Relaxed structures: Cmcm ZrSi(001) on Pmmn Cu3Sn(100)

3 cells of ZrSi(001) on 2 of Cu3Sn(100), with [3-10] along [01-1]; the film is strained by −3.3% and −4.2% in the plane and +2.9% along its normal. The learned potential PET-MAD placed the film on the substrate, for up to three pairs of terminations. DFT then relaxed up to 6 Å on each side of the interface, with the rest of the substrate held and the rest of the film rigid, and the same atoms of each slab alone.

The interface (36 Cu, 21 Si, 12 Sn and 21 Zr atoms), relaxed in r2SCAN+rVV10:
90
Lattice="4.7566 5.4595 0 -4.7566 5.4595 0 0 0 38.4" pbc="T T F"
Sn -0.765 2.734 6.804
Sn -0.765 8.193 6.804
Cu -3.13 4.05 7.141
Cu 1.627 4.05 7.141
Cu -0.935 5.463 7.142
Cu 3.821 5.463 7.142
Cu -3.128 6.873 7.14
Cu 1.628 6.873 7.14
Cu 0.868 2.732 9.211
Cu -1.602 4.039 9.194
Cu 3.155 4.039 9.194
Sn -3.977 5.462 9.204
Sn 0.779 5.462 9.204
Cu -1.603 6.882 9.195
Cu 3.153 6.882 9.195
Cu 0.868 8.192 9.211
Cu -3.118 4.073 11.326
Cu 1.639 4.073 11.326
Cu -0.958 5.459 11.311
Cu 3.798 5.459 11.311
Cu -3.116 6.846 11.327
Cu 1.64 6.846 11.327
Sn -0.75 2.73 11.366
Sn -0.75 8.189 11.366
Cu 0.962 2.7 13.473
Cu -1.648 4.096 13.504
Cu 3.104 4.129 13.471
Sn -4.075 5.47 13.497
Sn 0.759 5.471 13.485
Cu -1.644 6.773 13.494
Cu 3.108 6.835 13.505
Cu 0.954 8.221 13.471
Cu 1.643 3.937 15.551
Cu -3.17 4.173 15.629
Cu -0.898 5.391 15.579
Cu 1.674 7.065 15.592
Sn -0.772 8.227 15.62
Sn -0.658 2.67 15.737
Cu -3.076 6.753 15.66
Cu 3.645 5.467 15.909
Sn 0.939 5.462 17.533
Cu -1.758 4.17 17.677
Cu -1.508 6.59 17.69
Cu 0.676 8.247 17.828
Sn -4.105 5.515 17.916
Cu 2.679 3.466 18.008
Cu 3 7.104 18.005
Cu 0.15 3.326 19.03
Si -0.676 5.295 19.999
Si -0.612 8.799 19.969
Si -0.647 1.458 20.112
Zr -2.682 3.372 20.159
Zr 2.049 5.174 20.225
Zr -2.71 7.027 20.177
Zr 0.033 3.38 22.047
Si -2.052 5.184 22.033
Si 2.719 3.359 22.054
Zr 0.026 7.003 22.059
Si 2.69 7.024 22.064
Zr 0.025 10.628 22.065
Si -0.61 1.554 23.981
Zr -2.714 3.372 23.999
Si -0.619 5.187 23.985
Zr 2.042 5.189 23.989
Zr -2.711 7.005 23.992
Si -0.613 8.827 23.988
Zr 0.041 3.371 25.907
Si 2.693 3.363 25.906
Si -2.063 5.183 25.906
Zr 0.041 7.011 25.907
Si 2.693 7.002 25.906
Zr 0.041 10.65 25.907
Si -0.589 1.548 27.813
Zr -2.7 3.365 27.815
Si -0.588 5.188 27.813
Zr 2.057 5.185 27.815
Zr -2.7 7.005 27.815
Si -0.588 8.828 27.813
Zr 0.051 3.364 29.735
Si 2.709 3.365 29.734
Si -2.047 5.185 29.734
Zr 0.051 7.004 29.735
Si 2.71 7.005 29.734
Zr 0.051 10.644 29.735
Zr -2.71 3.363 31.554
Zr 2.047 5.183 31.554
Zr -2.71 7.003 31.554
Si -0.681 1.544 31.706
Si -0.681 5.184 31.706
Si -0.681 8.823 31.706

The strained slab of Cmcm ZrSi(001) alone (21 Si and 21 Zr atoms), relaxed in r2SCAN+rVV10:
42
Lattice="4.7566 5.4595 0 -4.7566 5.4595 0 0 0 25.6" pbc="T T F"
Si -0.681 1.545 6.969
Si -0.681 5.185 6.969
Si -0.682 8.824 6.969
Zr -2.716 3.365 7.155
Zr 2.041 5.185 7.155
Zr -2.716 7.005 7.155
Zr 0.024 3.365 8.955
Si 2.691 3.365 8.954
Si -2.066 5.184 8.954
Zr 0.024 7.005 8.955
Si 2.691 7.004 8.954
Zr 0.024 10.644 8.955
Si -0.622 1.547 10.891
Zr -2.725 3.364 10.881
Si -0.622 5.186 10.891
Zr 2.031 5.184 10.881
Zr -2.725 7.004 10.881
Si -0.622 8.826 10.891
Zr 0.023 3.369 12.801
Si 2.676 3.361 12.8
Si -2.081 5.18 12.8
Zr 0.023 7.008 12.801
Si 2.676 7 12.8
Zr 0.023 10.648 12.801
Si -0.606 1.546 14.707
Zr -2.718 3.363 14.709
Si -0.606 5.186 14.707
Zr 2.039 5.183 14.709
Zr -2.717 7.003 14.709
Si -0.606 8.825 14.707
Zr 0.034 3.362 16.629
Si 2.692 3.363 16.628
Si -2.065 5.183 16.628
Zr 0.034 7.002 16.629
Si 2.692 7.003 16.628
Zr 0.034 10.641 16.629
Zr -2.727 3.361 18.449
Zr 2.029 5.181 18.449
Zr -2.728 7.001 18.449
Si -0.698 1.542 18.6
Si -0.698 5.181 18.6
Si -0.698 8.821 18.6
